Relaxed structures from a DFT study of N at the Σ5 (310)[001] symmetric tilt grain boundary in fcc Cu

They can include metastable forms and reference structures, such as a clean host or a free molecule. Learned potentials proposed many of the starting structures, and made any amorphous part.

A periodic cell (Cu160N), relaxed in r2SCAN with the first 24 atoms held:
161
Lattice="7.1513 5.6536 0 -7.1513 5.6536 0 0 0 23.2678" pbc="T T T"
Cu 0.894 0.896 0
Cu -4.469 4.713 0
Cu -0.894 4.713 0
Cu 2.682 4.714 0
Cu -2.682 6.549 0
Cu 0.894 6.549 0
Cu 4.47 6.549 0
Cu -0.894 10.367 0
Cu -2.681 3.13 1.147
Cu 0.894 3.131 1.147
Cu -2.682 8.784 1.147
Cu 0.894 8.784 1.147
Cu -0.894 1.404 1.563
Cu -4.469 7.059 1.563
Cu -0.894 7.058 1.563
Cu 2.682 7.058 1.563
Cu -0.894 1.404 21.704
Cu -4.469 7.059 21.704
Cu -0.894 7.058 21.704
Cu 2.682 7.058 21.704
Cu -2.681 3.13 22.12
Cu 0.894 3.131 22.12
Cu -2.682 8.784 22.12
Cu 0.894 8.784 22.12
Cu -6.257 5.358 2.099
Cu -2.683 5.358 2.095
Cu 0.894 5.36 2.097
Cu 4.471 5.357 2.096
Cu -4.469 3.697 2.702
Cu -0.894 3.7 2.699
Cu 2.683 3.7 2.7
Cu -0.892 9.35 2.7
Cu 0.895 1.959 3.288
Cu -2.683 7.61 3.284
Cu 0.894 7.608 3.289
Cu 4.472 7.61 3.285
Cu -4.47 5.933 3.826
Cu -0.896 5.936 3.824
Cu 2.685 5.935 3.826
Cu 6.26 5.932 3.825
Cu -2.683 4.242 4.384
Cu 0.896 4.248 4.377
Cu 4.474 4.242 4.383
Cu 0.894 9.891 4.388
Cu -0.894 2.547 4.961
Cu 2.687 2.548 4.961
Cu -0.894 8.195 4.965
Cu 2.685 8.195 4.965
Cu 0.895 0.842 5.531
Cu -2.683 6.498 5.529
Cu 0.895 6.497 5.541
Cu 4.475 6.498 5.53
Cu -4.472 4.801 6.085
Cu -0.894 4.816 6.08
Cu 2.688 4.815 6.082
Cu -0.888 10.456 6.087
Cu 0.896 3.125 6.625
Cu -2.679 3.112 6.651
Cu -2.681 8.766 6.653
Cu 0.896 8.755 6.656
Cu -0.893 1.409 7.22
Cu -4.465 7.062 7.218
Cu -0.901 7.071 7.232
Cu 2.696 7.07 7.233
Cu -6.255 5.358 7.799
Cu -2.691 5.374 7.784
Cu 0.897 5.375 7.806
Cu 4.484 5.372 7.786
Cu -4.469 3.685 8.339
Cu -0.88 3.704 8.321
Cu 2.674 3.703 8.323
Cu -0.887 9.338 8.341
Cu 0.897 1.959 8.831
Cu -2.715 7.614 8.933
Cu 0.898 7.613 8.933
Cu 4.51 7.611 8.931
Cu -4.479 5.94 9.525
Cu 6.275 5.939 9.525
Cu -0.902 5.956 9.484
Cu 2.697 5.954 9.482
Cu -2.669 4.24 10.034
Cu 4.464 4.241 10.037
Cu 0.895 4.314 10.125
Cu 0.898 9.883 10.097
Cu -0.847 2.549 10.47
Cu 2.637 2.551 10.471
Cu -0.917 8.157 10.486
Cu 2.713 8.155 10.481
Cu 0.901 0.82 11.605
N 0.898 2.839 11.635
Cu -4.427 4.723 11.63
Cu -0.984 4.915 11.631
Cu 2.778 4.921 11.633
Cu -2.762 6.655 11.649
Cu 0.895 6.663 11.632
Cu 4.555 6.658 11.628
Cu -0.927 10.383 11.633
Cu -0.836 2.548 12.795
Cu 2.638 2.552 12.797
Cu -0.915 8.161 12.787
Cu 2.708 8.155 12.782
Cu 0.898 4.317 13.141
Cu -2.668 4.236 13.226
Cu 4.465 4.241 13.229
Cu 0.899 9.884 13.166
Cu -4.48 5.94 13.737
Cu 6.276 5.939 13.741
Cu -0.903 5.956 13.781
Cu 2.696 5.954 13.784
Cu -2.716 7.615 14.332
Cu 0.898 7.612 14.335
Cu 4.512 7.612 14.329
Cu 0.899 1.964 14.441
Cu -4.469 3.685 14.923
Cu -0.879 3.704 14.943
Cu 2.675 3.705 14.947
Cu -0.886 9.34 14.926
Cu -6.252 5.359 15.465
Cu -2.689 5.373 15.477
Cu 0.896 5.377 15.461
Cu 4.485 5.373 15.481
Cu -0.893 1.409 16.046
Cu -4.463 7.063 16.045
Cu -0.902 7.072 16.033
Cu 2.696 7.073 16.033
Cu -2.678 3.113 16.614
Cu 0.896 3.125 16.642
Cu -2.679 8.766 16.614
Cu 0.898 8.757 16.611
Cu -4.471 4.804 17.18
Cu -0.895 4.815 17.183
Cu 2.686 4.816 17.186
Cu -0.887 10.458 17.18
Cu 0.897 0.843 17.734
Cu -2.682 6.497 17.734
Cu 0.897 6.498 17.726
Cu 4.474 6.499 17.736
Cu -0.895 2.547 18.305
Cu 2.686 2.545 18.305
Cu -0.892 8.196 18.301
Cu 2.685 8.197 18.303
Cu -2.683 4.243 18.884
Cu 0.896 4.248 18.888
Cu 4.474 4.243 18.884
Cu 0.896 9.894 18.88
Cu -4.469 5.933 19.441
Cu -0.893 5.935 19.441
Cu 2.685 5.935 19.442
Cu 6.259 5.933 19.442
Cu 0.895 1.958 19.979
Cu -2.681 7.61 19.981
Cu 0.896 7.609 19.978
Cu 4.471 7.61 19.981
Cu -4.47 3.698 20.568
Cu -0.895 3.698 20.568
Cu 2.683 3.7 20.567
Cu -0.893 9.35 20.567
Cu -6.257 5.359 21.169
Cu -2.681 5.358 21.171
Cu 0.896 5.36 21.169
Cu 4.471 5.358 21.17

A periodic cell (Cu160N), relaxed in r2SCAN with the first 24 atoms held:
161
Lattice="7.1513 5.6536 0 -7.1513 5.6536 0 0 0 23.2678" pbc="T T T"
Cu 0.894 0.896 0
Cu -4.469 4.713 0
Cu -0.894 4.713 0
Cu 2.682 4.714 0
Cu -2.682 6.549 0
Cu 0.894 6.549 0
Cu 4.47 6.549 0
Cu -0.894 10.367 0
Cu -2.681 3.13 1.147
Cu 0.894 3.131 1.147
Cu -2.682 8.784 1.147
Cu 0.894 8.784 1.147
Cu -0.894 1.404 1.563
Cu -4.469 7.059 1.563
Cu -0.894 7.058 1.563
Cu 2.682 7.058 1.563
Cu -0.894 1.404 21.704
Cu -4.469 7.059 21.704
Cu -0.894 7.058 21.704
Cu 2.682 7.058 21.704
Cu -2.681 3.13 22.12
Cu 0.894 3.131 22.12
Cu -2.682 8.784 22.12
Cu 0.894 8.784 22.12
Cu -6.256 5.356 2.096
Cu -2.683 5.355 2.092
Cu 0.895 5.355 2.095
Cu 4.472 5.355 2.094
Cu -4.469 3.692 2.703
Cu -0.896 3.694 2.697
Cu 2.685 3.693 2.699
Cu -0.894 9.346 2.701
Cu 0.895 1.952 3.284
Cu -2.679 7.603 3.283
Cu 0.894 7.601 3.286
Cu 4.469 7.604 3.283
Cu -4.467 5.926 3.819
Cu -0.894 5.924 3.818
Cu 2.684 5.924 3.818
Cu 6.258 5.927 3.819
Cu -2.682 4.234 4.38
Cu 0.895 4.234 4.379
Cu 4.473 4.233 4.38
Cu 0.895 9.886 4.38
Cu -0.893 2.539 4.955
Cu 2.687 2.536 4.956
Cu -0.889 8.183 4.963
Cu 2.68 8.184 4.962
Cu 0.895 0.836 5.519
Cu -2.677 6.486 5.523
Cu 0.895 6.482 5.527
Cu 4.468 6.486 5.522
Cu -4.465 4.795 6.075
Cu -0.891 4.797 6.076
Cu 2.685 4.795 6.078
Cu -0.894 10.447 6.078
Cu -2.683 3.098 6.639
Cu 0.896 3.103 6.64
Cu -2.679 8.748 6.641
Cu 0.895 8.742 6.651
Cu -0.899 1.403 7.203
Cu -0.886 7.04 7.227
Cu 2.681 7.042 7.225
Cu -4.46 7.055 7.205
Cu -6.255 5.343 7.74
Cu -2.675 5.356 7.784
Cu 0.9 5.356 7.795
Cu 4.468 5.352 7.783
Cu -4.46 3.658 8.321
Cu -0.888 3.686 8.33
Cu 2.682 3.681 8.33
Cu -0.896 9.31 8.322
Cu 0.894 1.99 8.874
Cu -2.68 7.601 8.905
Cu 0.899 7.571 8.936
Cu 4.473 7.599 8.9
Cu -4.408 5.927 9.487
Cu -0.914 5.934 9.523
Cu 2.71 5.929 9.517
Cu 6.196 5.923 9.488
Cu 0.899 9.812 10.04
Cu -2.68 4.228 10.06
Cu 4.473 4.224 10.064
Cu 0.896 4.278 10.07
N -6.258 6.128 10.151
Cu -0.919 2.534 10.5
Cu 2.707 2.536 10.502
Cu 2.702 8.145 10.492
Cu -0.904 8.151 10.494
Cu -0.899 4.765 11.637
Cu 2.69 4.767 11.636
Cu 0.892 6.598 11.642
Cu -4.455 4.747 11.651
Cu -2.666 6.603 11.683
Cu 4.464 6.598 11.685
Cu -0.896 10.404 11.652
Cu 0.899 1.006 12
Cu -0.932 2.56 12.813
Cu 2.732 2.561 12.814
Cu -0.878 8.188 12.794
Cu 2.674 8.188 12.792
Cu 0.897 4.25 13.202
Cu -2.687 4.271 13.221
Cu 4.484 4.272 13.22
Cu 0.899 9.905 13.249
Cu -0.884 5.955 13.743
Cu 2.679 5.956 13.743
Cu -4.452 5.966 13.765
Cu 6.248 5.966 13.766
Cu 0.898 1.981 14.358
Cu -2.659 7.622 14.368
Cu 0.899 7.615 14.362
Cu 4.455 7.622 14.366
Cu -4.466 3.707 14.947
Cu -0.89 9.361 14.947
Cu -0.897 3.714 14.952
Cu 2.692 3.715 14.952
Cu -6.254 5.392 15.486
Cu -2.675 5.385 15.485
Cu 0.897 5.374 15.474
Cu 4.47 5.385 15.485
Cu -0.896 1.425 16.048
Cu -4.462 7.079 16.048
Cu -0.884 7.071 16.043
Cu 2.678 7.07 16.043
Cu -2.683 3.119 16.624
Cu 0.897 3.116 16.619
Cu -2.676 8.773 16.625
Cu 0.897 8.777 16.622
Cu -4.467 4.82 17.187
Cu -0.89 4.818 17.194
Cu 2.683 4.819 17.194
Cu -0.893 10.475 17.186
Cu 0.897 0.851 17.739
Cu -2.676 6.505 17.741
Cu 0.897 6.502 17.738
Cu 4.468 6.504 17.742
Cu -0.894 2.55 18.308
Cu 2.685 2.552 18.308
Cu -0.89 8.205 18.306
Cu 2.682 8.204 18.307
Cu -2.683 4.249 18.887
Cu 0.896 4.247 18.886
Cu 4.472 4.248 18.887
Cu 0.895 9.903 18.887
Cu -4.469 5.939 19.446
Cu -0.892 5.939 19.449
Cu 2.682 5.939 19.45
Cu 6.258 5.938 19.445
Cu 0.895 1.96 19.98
Cu -2.681 7.614 19.982
Cu 0.895 7.613 19.982
Cu 4.47 7.614 19.983
Cu -4.471 3.701 20.569
Cu -0.894 3.701 20.569
Cu 2.683 3.702 20.57
Cu -0.893 9.355 20.57
Cu -6.257 5.361 21.172
Cu -2.681 5.36 21.172
Cu 0.896 5.359 21.171
Cu 4.471 5.36 21.173

A periodic cell (Cu160N), relaxed in r2SCAN with the first 24 atoms held:
161
Lattice="7.1513 5.6536 0 -7.1513 5.6536 0 0 0 23.2678" pbc="T T T"
Cu 0.894 0.896 0
Cu -4.469 4.713 0
Cu -0.894 4.713 0
Cu 2.682 4.714 0
Cu -2.682 6.549 0
Cu 0.894 6.549 0
Cu 4.47 6.549 0
Cu -0.894 10.367 0
Cu -2.681 3.13 1.147
Cu 0.894 3.131 1.147
Cu -2.682 8.784 1.147
Cu 0.894 8.784 1.147
Cu -0.894 1.404 1.563
Cu -4.469 7.059 1.563
Cu -0.894 7.058 1.563
Cu 2.682 7.058 1.563
Cu -0.894 1.404 21.704
Cu -4.469 7.059 21.704
Cu -0.894 7.058 21.704
Cu 2.682 7.058 21.704
Cu -2.681 3.13 22.12
Cu 0.894 3.131 22.12
Cu -2.682 8.784 22.12
Cu 0.894 8.784 22.12
Cu -6.255 5.356 2.097
Cu -2.683 5.356 2.094
Cu 0.895 5.356 2.091
Cu 4.474 5.355 2.095
Cu -4.468 3.695 2.7
Cu -0.893 3.694 2.696
Cu 2.686 3.695 2.695
Cu -0.891 9.348 2.698
Cu 0.896 1.952 3.285
Cu -2.678 7.604 3.281
Cu 0.896 7.604 3.284
Cu 4.471 7.603 3.283
Cu -4.467 5.929 3.825
Cu -0.892 5.925 3.818
Cu 2.687 5.924 3.82
Cu 6.261 5.929 3.825
Cu -2.679 4.234 4.378
Cu 0.899 4.232 4.37
Cu 4.475 4.233 4.378
Cu 0.897 9.887 4.385
Cu -0.892 2.537 4.957
Cu 2.69 2.537 4.955
Cu -0.888 8.185 4.957
Cu 2.686 8.185 4.957
Cu 0.899 0.834 5.526
Cu -2.673 6.486 5.523
Cu 0.898 6.48 5.521
Cu 4.472 6.485 5.525
Cu -4.465 4.794 6.076
Cu -0.882 4.798 6.073
Cu 2.682 4.796 6.076
Cu -0.885 10.447 6.078
Cu -2.682 3.098 6.636
Cu 0.899 3.097 6.635
Cu 0.901 8.742 6.643
Cu -2.671 8.752 6.638
Cu -0.889 1.398 7.216
Cu 2.676 7.048 7.221
Cu -4.459 7.052 7.213
Cu -0.873 7.051 7.222
Cu -6.248 5.35 7.782
Cu -2.671 5.361 7.773
Cu 0.9 5.35 7.802
Cu 4.473 5.356 7.773
Cu -4.47 3.674 8.326
Cu -0.9 3.692 8.311
Cu 2.703 3.688 8.314
Cu -0.874 9.327 8.327
Cu 0.903 1.929 8.87
Cu -2.653 7.599 8.89
Cu 0.905 7.594 8.935
Cu 4.456 7.593 8.886
Cu -4.431 5.913 9.49
Cu -0.88 5.94 9.513
Cu 2.683 5.934 9.51
Cu 6.24 5.908 9.488
Cu -2.679 4.248 10.042
Cu 4.487 4.251 10.047
Cu 0.901 4.272 10.123
Cu 0.906 9.875 10.069
Cu -0.993 2.512 10.472
Cu 2.792 2.518 10.476
Cu -0.908 8.166 10.49
Cu 2.719 8.16 10.487
N 0.899 2.397 10.783
Cu -4.444 4.745 11.627
Cu -0.928 4.816 11.649
Cu 0.899 6.617 11.623
Cu -0.894 10.406 11.629
Cu 2.734 4.822 11.652
Cu -2.68 6.611 11.669
Cu 4.489 6.609 11.672
Cu 0.91 0.851 11.917
Cu -0.89 2.566 12.805
Cu 2.71 2.573 12.81
Cu -0.883 8.183 12.791
Cu 2.69 8.177 12.79
Cu -2.677 4.258 13.223
Cu 0.906 4.319 13.22
Cu 4.49 4.266 13.226
Cu 0.907 9.911 13.2
Cu -4.451 5.961 13.748
Cu -0.893 5.965 13.761
Cu 2.701 5.963 13.765
Cu 6.265 5.961 13.754
Cu 0.908 1.988 14.378
Cu -2.672 7.626 14.357
Cu 0.904 7.627 14.353
Cu 4.485 7.622 14.352
Cu -4.462 3.703 14.937
Cu -0.878 3.714 14.942
Cu 2.686 3.716 14.948
Cu -0.88 9.358 14.94
Cu -6.246 5.387 15.472
Cu -2.677 5.385 15.48
Cu 0.902 5.394 15.487
Cu 4.486 5.386 15.485
Cu -0.884 1.424 16.044
Cu -4.459 7.077 16.043
Cu -0.886 7.074 16.041
Cu 2.693 7.075 16.04
Cu -2.674 3.12 16.617
Cu 0.902 3.126 16.631
Cu -2.672 8.775 16.619
Cu 0.904 8.778 16.618
Cu -4.463 4.82 17.184
Cu -0.889 4.818 17.187
Cu 2.691 4.82 17.19
Cu -0.883 10.475 17.184
Cu 0.903 0.853 17.734
Cu -2.675 6.506 17.738
Cu 0.902 6.51 17.739
Cu 4.477 6.507 17.74
Cu -0.89 2.552 18.307
Cu 2.69 2.551 18.306
Cu -0.887 8.206 18.302
Cu 2.688 8.205 18.303
Cu -2.68 4.248 18.885
Cu 0.899 4.253 18.888
Cu 4.477 4.25 18.885
Cu 0.9 9.904 18.885
Cu -4.466 5.939 19.446
Cu -0.89 5.94 19.444
Cu 2.687 5.94 19.446
Cu 6.263 5.939 19.445
Cu 0.897 1.962 19.98
Cu -2.678 7.615 19.981
Cu 0.898 7.616 19.982
Cu 4.473 7.614 19.983
Cu -4.469 3.7 20.569
Cu -0.892 3.702 20.568
Cu 2.684 3.702 20.567
Cu -0.891 9.352 20.567
Cu -6.255 5.36 21.172
Cu -2.68 5.359 21.171
Cu 0.898 5.361 21.173
Cu 4.474 5.359 21.171

A periodic cell (Cu160N), relaxed in r2SCAN with the first 24 atoms held:
161
Lattice="7.1513 5.6536 0 -7.1513 5.6536 0 0 0 23.2678" pbc="T T T"
Cu 0.894 0.896 0
Cu -4.469 4.713 0
Cu -0.894 4.713 0
Cu 2.682 4.714 0
Cu -2.682 6.549 0
Cu 0.894 6.549 0
Cu 4.47 6.549 0
Cu -0.894 10.367 0
Cu -2.681 3.13 1.147
Cu 0.894 3.131 1.147
Cu -2.682 8.784 1.147
Cu 0.894 8.784 1.147
Cu -0.894 1.404 1.563
Cu -4.469 7.059 1.563
Cu -0.894 7.058 1.563
Cu 2.682 7.058 1.563
Cu -0.894 1.404 21.704
Cu -4.469 7.059 21.704
Cu -0.894 7.058 21.704
Cu 2.682 7.058 21.704
Cu -2.681 3.13 22.12
Cu 0.894 3.131 22.12
Cu -2.682 8.784 22.12
Cu 0.894 8.784 22.12
Cu -6.257 5.356 2.091
Cu -2.682 5.357 2.093
Cu 0.894 5.358 2.094
Cu 4.471 5.356 2.092
Cu -4.468 3.694 2.699
Cu -0.893 3.696 2.697
Cu 2.682 3.697 2.697
Cu -0.894 9.348 2.695
Cu 0.894 1.952 3.284
Cu -2.684 7.607 3.283
Cu 0.894 7.609 3.278
Cu 4.474 7.607 3.283
Cu -4.47 5.93 3.821
Cu -0.894 5.93 3.816
Cu 2.687 5.931 3.815
Cu 6.26 5.93 3.818
Cu -2.681 4.239 4.376
Cu 0.895 4.24 4.379
Cu 4.474 4.239 4.375
Cu 0.894 9.891 4.375
Cu -0.89 2.541 4.96
Cu 2.681 2.542 4.959
Cu -0.893 8.191 4.956
Cu 2.687 8.19 4.958
Cu 0.893 0.835 5.528
Cu -2.684 6.492 5.523
Cu 0.897 6.492 5.508
Cu 4.475 6.491 5.523
Cu -4.472 4.797 6.074
Cu -0.894 4.808 6.072
Cu 2.686 4.808 6.069
Cu -0.887 10.451 6.075
Cu -2.679 3.104 6.637
Cu 0.896 3.107 6.641
Cu -2.681 8.759 6.634
Cu 0.896 8.754 6.637
Cu -0.881 1.397 7.216
Cu -4.477 7.051 7.214
Cu -0.885 7.065 7.213
Cu 2.68 7.063 7.217
Cu -6.253 5.35 7.795
Cu -2.69 5.363 7.769
Cu 0.897 5.38 7.766
Cu 4.484 5.365 7.77
Cu -4.47 3.687 8.325
Cu -0.892 3.685 8.313
Cu 2.687 3.687 8.309
Cu -0.886 9.343 8.324
Cu 0.898 1.938 8.902
Cu -2.696 7.604 8.877
Cu 0.897 7.62 8.924
Cu 4.489 7.603 8.882
Cu -4.484 5.932 9.516
Cu 6.281 5.932 9.517
Cu -0.928 5.963 9.466
Cu 2.72 5.961 9.47
Cu 0.898 4.184 9.973
Cu -2.673 4.261 10.028
Cu 4.469 4.263 10.027
Cu 0.898 9.857 10.104
Cu -0.915 2.497 10.477
Cu 2.713 2.498 10.475
Cu -0.968 8.193 10.47
Cu 2.76 8.194 10.472
Cu 0.896 0.921 11.624
Cu -4.431 4.763 11.631
Cu -0.955 4.775 11.629
Cu 2.752 4.773 11.63
N 0.899 5.155 11.63
Cu -2.709 6.604 11.634
Cu 4.503 6.606 11.635
Cu -0.924 10.418 11.633
Cu 0.897 7.047 11.653
Cu -0.918 2.5 12.791
Cu 2.71 2.499 12.789
Cu -0.969 8.203 12.8
Cu 2.767 8.2 12.802
Cu -2.67 4.265 13.237
Cu 4.467 4.266 13.238
Cu 0.898 9.859 13.159
Cu 0.896 4.189 13.29
Cu -4.485 5.932 13.748
Cu 6.28 5.932 13.749
Cu -0.921 5.966 13.791
Cu 2.718 5.966 13.794
Cu 0.899 7.626 14.346
Cu 0.898 1.94 14.362
Cu -2.696 7.605 14.384
Cu 4.493 7.605 14.388
Cu -4.47 3.694 14.945
Cu -0.886 9.347 14.946
Cu -0.891 3.689 14.955
Cu 2.684 3.689 14.952
Cu -6.254 5.352 15.47
Cu -2.688 5.366 15.495
Cu 0.896 5.384 15.5
Cu 4.482 5.366 15.495
Cu -4.476 7.054 16.049
Cu -0.886 7.066 16.049
Cu -0.88 1.4 16.051
Cu 2.679 7.066 16.051
Cu -2.677 3.107 16.631
Cu 0.896 3.111 16.625
Cu -2.68 8.761 16.629
Cu 0.896 8.757 16.631
Cu -4.473 4.802 17.194
Cu -0.893 4.809 17.197
Cu 2.684 4.809 17.195
Cu -0.887 10.455 17.193
Cu 0.897 0.839 17.739
Cu -2.683 6.493 17.742
Cu 4.475 6.494 17.741
Cu 0.896 6.495 17.756
Cu -0.891 2.543 18.307
Cu 2.682 2.543 18.307
Cu -0.893 8.192 18.307
Cu 2.685 8.192 18.31
Cu -2.683 4.242 18.892
Cu 0.896 4.24 18.888
Cu 4.472 4.24 18.89
Cu 0.896 9.894 18.892
Cu -4.47 5.932 19.449
Cu 6.26 5.932 19.447
Cu -0.896 5.931 19.451
Cu 2.686 5.931 19.451
Cu 0.896 1.954 19.984
Cu -2.683 7.607 19.983
Cu 0.896 7.611 19.987
Cu 4.473 7.609 19.983
Cu -4.469 3.696 20.57
Cu -0.894 3.697 20.57
Cu 2.682 3.698 20.571
Cu -0.894 9.35 20.569
Cu -6.257 5.358 21.175
Cu -2.683 5.358 21.175
Cu 0.894 5.359 21.172
Cu 4.472 5.358 21.174

A periodic cell (Cu160N), relaxed in r2SCAN with the first 24 atoms held:
161
Lattice="7.1513 5.6536 0 -7.1513 5.6536 0 0 0 23.2678" pbc="T T T"
Cu 0.894 0.896 0
Cu -4.469 4.713 0
Cu -0.894 4.713 0
Cu 2.682 4.714 0
Cu -2.682 6.549 0
Cu 0.894 6.549 0
Cu 4.47 6.549 0
Cu -0.894 10.367 0
Cu -2.681 3.13 1.147
Cu 0.894 3.131 1.147
Cu -2.682 8.784 1.147
Cu 0.894 8.784 1.147
Cu -0.894 1.404 1.563
Cu -4.469 7.059 1.563
Cu -0.894 7.058 1.563
Cu 2.682 7.058 1.563
Cu -0.894 1.404 21.704
Cu -4.469 7.059 21.704
Cu -0.894 7.058 21.704
Cu 2.682 7.058 21.704
Cu -2.681 3.13 22.12
Cu 0.894 3.131 22.12
Cu -2.682 8.784 22.12
Cu 0.894 8.784 22.12
Cu -6.256 5.359 2.094
Cu -2.681 5.359 2.093
Cu 0.893 5.359 2.094
Cu 4.469 5.357 2.094
Cu -4.468 3.701 2.698
Cu -0.894 3.701 2.699
Cu 2.681 3.701 2.698
Cu -0.893 9.355 2.697
Cu 0.894 1.961 3.284
Cu -2.682 7.614 3.286
Cu 0.894 7.613 3.284
Cu 4.47 7.612 3.285
Cu -4.468 5.939 3.821
Cu -0.893 5.939 3.822
Cu 2.682 5.937 3.817
Cu 6.258 5.938 3.818
Cu -2.681 4.248 4.38
Cu 0.893 4.248 4.379
Cu 4.47 4.245 4.379
Cu 0.897 9.901 4.38
Cu -0.895 2.55 4.961
Cu 2.682 2.552 4.959
Cu -0.89 8.205 4.958
Cu 2.685 8.203 4.96
Cu 0.893 0.851 5.525
Cu -2.679 6.506 5.526
Cu 0.899 6.504 5.524
Cu 4.47 6.499 5.527
Cu -4.467 4.82 6.08
Cu -0.891 4.821 6.082
Cu 2.686 4.817 6.073
Cu -0.893 10.47 6.074
Cu -2.681 3.12 6.645
Cu 0.892 3.119 6.641
Cu -2.679 8.769 6.647
Cu 0.9 8.772 6.642
Cu -0.898 1.415 7.222
Cu -4.47 7.081 7.218
Cu -0.886 7.08 7.219
Cu 2.69 7.069 7.223
Cu -6.258 5.385 7.781
Cu -2.679 5.391 7.781
Cu 0.9 5.385 7.78
Cu 4.472 5.373 7.792
Cu -4.465 3.705 8.319
Cu -0.892 3.706 8.319
Cu 2.68 3.714 8.314
Cu -0.884 9.366 8.316
Cu 0.879 1.968 8.896
Cu -2.677 7.632 8.91
Cu 0.916 7.622 8.9
Cu 4.473 7.614 8.903
Cu -4.479 5.966 9.501
Cu -0.876 5.967 9.501
Cu 2.693 5.957 9.523
Cu 6.254 5.957 9.521
Cu -2.677 4.25 10.018
Cu 0.891 4.271 10.041
Cu 0.906 9.924 10.043
Cu 4.475 4.248 10.065
Cu -0.901 2.532 10.473
Cu 2.642 2.559 10.454
Cu -0.846 8.212 10.456
Cu 2.699 8.188 10.474
Cu -2.678 6.649 11.27
Cu 0.889 0.949 11.582
Cu -4.477 4.747 11.611
Cu -0.877 4.746 11.611
Cu 2.68 4.766 11.628
Cu 0.907 6.601 11.577
Cu 4.474 6.599 11.622
Cu -0.882 10.424 11.627
Cu -0.872 2.494 12.773
Cu 2.665 2.538 12.766
Cu 2.67 8.149 12.775
Cu -0.862 8.194 12.768
N -2.675 6.134 13.127
Cu -2.675 4.161 13.213
Cu 0.9 4.228 13.205
Cu 4.476 4.279 13.197
Cu 0.898 9.881 13.202
Cu 2.663 5.933 13.747
Cu 6.285 5.931 13.746
Cu -4.527 5.927 13.775
Cu -0.823 5.929 13.773
Cu 4.475 7.573 14.327
Cu 0.9 1.947 14.361
Cu -2.678 7.648 14.398
Cu 0.899 7.602 14.366
Cu -4.471 3.661 14.942
Cu -0.883 3.661 14.941
Cu 2.689 3.687 14.939
Cu -0.892 9.339 14.939
Cu -2.678 5.348 15.522
Cu -6.256 5.355 15.481
Cu 0.902 5.357 15.483
Cu 4.475 5.358 15.472
Cu -0.894 1.391 16.037
Cu 2.692 7.044 16.039
Cu -4.472 7.058 16.063
Cu -0.882 7.058 16.063
Cu -2.677 3.091 16.613
Cu 0.896 3.098 16.624
Cu -2.678 8.761 16.63
Cu 0.901 8.752 16.627
Cu -4.468 4.797 17.189
Cu -0.89 4.797 17.188
Cu 2.686 4.799 17.191
Cu -0.891 10.454 17.19
Cu 0.894 0.835 17.744
Cu -2.68 6.49 17.745
Cu 0.901 6.487 17.744
Cu 4.474 6.484 17.738
Cu -0.895 2.532 18.305
Cu 2.682 2.539 18.31
Cu -0.89 8.192 18.311
Cu 2.688 8.186 18.304
Cu -2.679 4.234 18.887
Cu 0.895 4.234 18.885
Cu 4.472 4.237 18.89
Cu 0.897 9.889 18.886
Cu -4.469 5.928 19.448
Cu -0.891 5.926 19.447
Cu 2.684 5.927 19.448
Cu 6.26 5.927 19.45
Cu 0.895 1.951 19.984
Cu -2.679 7.606 19.98
Cu 0.898 7.605 19.983
Cu 4.472 7.604 19.981
Cu -4.469 3.694 20.566
Cu -0.893 3.693 20.565
Cu 2.682 3.694 20.569
Cu -0.891 9.347 20.571
Cu -6.256 5.356 21.173
Cu -2.679 5.357 21.17
Cu 0.894 5.356 21.172
Cu 4.472 5.356 21.173
